Relaxed surfaces of YLi3As2 (P-3m1)

Miller indices refer to the conventional cell with roughly a = 4.2 Å, c = 6.8 Å. A slab's termination, or an adsorbate's site, needn't be the most stable one. Unless it was free, the lattice is the bulk crystal's, which may come from another functional.

A (0001) slab (8 As, 12 Li and 4 Y atoms), relaxed in r2SCAN:
24
Lattice="4.2224 0 0 0 7.3134 0 0 0 28.867" pbc="T T F"
Li 0 7.305 8.081
Li 0 2.62 8.581
Li 2.111 5.944 8.814
As 2.111 1.161 9.195
As 0 4.939 9.417
Y 2.111 3.639 10.989
Y 0 0.003 11.1
As 0 2.437 12.727
As 2.111 6.098 12.768
Li 0 4.871 13.409
Li 2.111 1.224 13.46
Li 2.111 3.696 14.401
Li 0 7.274 14.466
Li 0 2.433 15.407
Li 2.111 6.099 15.458
As 2.111 1.219 16.14
As 0 4.872 16.1
Y 2.111 3.654 17.767
Y 0 0.018 17.878
As 2.111 6.031 19.45
As 0 2.496 19.672
Li 0 5.026 20.053
Li 2.111 1.037 20.286
Li 2.111 3.665 20.786

A (0001) slab (4 As, 6 Li and 2 Y atoms), relaxed in r2SCAN with the first 5 atoms held:
12
Lattice="4.2224 0 0 -2.1112 3.6567 0 0 0 27.8717" pbc="T T F"
As 0 2.438 12.747
Li 2.111 1.219 13.438
Li 0 0 14.434
Li 0 2.438 15.429
As 2.111 1.219 16.12
Li 0 0 7.971
Li 0 2.438 9.102
As 2.111 1.219 9.152
Y 0 0 11.139
Y 0 0 17.929
As 0 2.438 19.447
Li 2.111 1.219 20.318

A (01-11) slab (20 As, 30 Li and 10 Y atoms), relaxed in r2SCAN:
60
Lattice="7.9903 0 0 2.2313 8.1447 0 0 0 31.3941" pbc="T T F"
Li 5.112 7.358 8.078
Li 4.918 1.003 8.216
Li 5.944 4.774 8.2
As 7.644 6.651 8.909
As 6.675 2.558 9.035
Y 9.104 4.072 9.408
Y 7.95 0.005 9.473
As 2.531 1.435 9.455
As 3.667 5.62 9.452
Li 4.263 3.211 9.958
Li 5.396 7.274 10.387
Li 5.067 0.872 10.817
Li 6.173 4.806 10.785
Li 7.065 2.446 11.514
Li 8.11 6.529 11.463
As 8.782 4.173 12.233
As 7.641 0.083 12.268
Y 2.258 1.58 12.472
Y 3.364 5.635 12.468
As 4.781 3.068 12.689
As 5.905 7.139 12.792
Li 5.371 0.729 13.486
Li 6.488 4.778 13.469
Li 7.359 2.352 14.107
Li 8.453 6.449 14.083
Li 1.315 4.026 14.702
Li 2.436 8.08 14.703
As 1.899 1.668 15.423
As 3.018 5.742 15.437
Y 4.462 3.159 15.682
Y 5.578 7.224 15.713
As 5.911 0.571 15.971
As 7.023 4.642 15.957
Li 7.604 2.303 16.691
Li 8.726 6.358 16.692
Li 1.588 3.934 17.311
Li 2.682 8.031 17.287
Li 2.439 1.509 17.909
Li 3.552 5.606 17.925
As 4.136 3.244 18.603
As 5.26 7.315 18.705
Y 5.551 0.659 18.923
Y 6.676 4.748 18.926
As 8.159 2.156 19.126
As 9.249 6.21 19.161
Li 1.931 3.854 19.931
Li 2.976 7.937 19.88
Li 2.742 1.367 20.578
Li 3.868 5.577 20.609
Li 4.645 3.109 21.007
Li 5.778 7.172 21.436
As 5.278 0.804 21.939
Y 7.849 2.233 21.922
As 6.374 4.763 21.942
Y 8.927 6.311 21.986
As 3.366 7.826 22.359
As 2.397 3.732 22.485
Li 2.892 1.235 23.178
Li 4.097 5.609 23.194
Li 4.929 3.026 23.316

A (01-12) slab (10 As, 15 Li and 5 Y atoms), relaxed in r2SCAN:
30
Lattice="4.2224 0 0 0 9.9751 0 0 0 26.0894" pbc="T T F"
As 2.111 2.013 7.752
Li 0 3.199 7.891
Li 0 6.717 8.087
Y 0 0.089 8.228
Li 2.111 4.817 8.332
As 2.111 7.967 8.452
As 0 4.759 10.013
Li 2.111 6.157 10.436
Li 0 7.664 10.502
Y 2.111 2.655 10.566
Li 2.111 9.217 10.68
As 0 0.614 11.043
As 2.111 7.387 12.643
Li 0 8.757 12.929
Li 2.111 0.374 13.045
Y 0 5.362 13.045
Li 0 1.967 13.161
As 2.111 3.337 13.446
As 0 0.135 15.047
Li 2.111 1.506 15.409
Y 2.111 8.069 15.524
Li 0 3.06 15.587
Li 2.111 4.566 15.653
As 0 5.965 16.077
As 2.111 2.757 17.638
Li 2.111 5.906 17.757
Y 0 0.66 17.861
Li 0 4.007 18.002
Li 0 7.525 18.199
As 2.111 8.711 18.338

A (01-13) slab (24 As, 36 Li and 12 Y atoms), relaxed in r2SCAN:
72
Lattice="8.4448 0 0 -2.1112 12.898 0 0 0 26.8391" pbc="T T F"
Li 2.264 0.132 7.753
Li 6.18 0.133 7.756
As 2.111 11.565 7.948
As 6.332 11.787 7.89
Li 0 1.559 8.027
Y -0.028 9.933 8.724
Y 4.249 9.932 8.721
Li -0.005 6.615 9.248
Li 4.226 6.601 9.25
As 2.11 7.848 9.364
As 6.333 7.879 9.363
As 2.062 1.983 9.676
As 6.382 1.984 9.685
Li 4.221 3.116 9.756
Li 2.081 4.821 9.826
Li 6.362 4.79 9.844
Li 0.001 3.118 10.165
Y 2.111 12.896 10.452
Y 6.333 12.849 10.575
Li 2.109 9.579 11.245
Li 6.336 9.553 11.32
Li 0.03 8.026 11.42
Li 4.193 8.045 11.407
As 0.002 10.972 11.4
As 4.22 10.969 11.398
As 4.229 5.019 11.531
As -0.007 5.068 11.606
Li 6.323 6.528 11.645
Li 2.122 6.499 11.653
Y 2.137 3.072 12.5
Y 6.311 3.076 12.515
Li -0.001 12.689 13.229
Li 4.224 12.688 13.226
As -0.002 1.198 13.284
As 4.225 1.186 13.251
Li 2.112 11.127 13.365
Li 6.332 11.101 13.474
As 2.113 8.132 13.555
As 6.331 8.145 13.588
Li 0.001 9.539 13.611
Li 4.221 9.54 13.613
Y -0.026 6.258 14.34
Y 4.245 6.255 14.324
Li -0.011 2.831 15.186
Li 4.233 2.802 15.194
As 2.119 4.262 15.233
As 6.327 4.311 15.308
Li 2.081 1.305 15.419
Li 6.363 1.285 15.432
As -0.002 11.257 15.44
As 4.225 11.26 15.441
Li 2.109 12.675 15.519
Li 6.336 12.649 15.594
Y 2.112 9.38 16.265
Y 6.334 9.332 16.387
Li 2.11 6.212 16.674
Li 0.03 4.509 17.013
Li 4.194 4.54 16.995
Li 6.335 6.215 17.083
As 0.049 7.347 17.163
As 4.173 7.346 17.154
As 0.001 1.483 17.475
As 4.223 1.451 17.476
Li 2.117 2.716 17.591
Li 6.33 2.729 17.589
Y 0.028 12.295 18.116
Y 4.195 12.296 18.118
Li 2.112 7.771 18.812
As 2.112 10.441 18.949
As 6.334 10.663 18.891
Li -0.153 9.199 19.086
Li 4.376 9.198 19.083
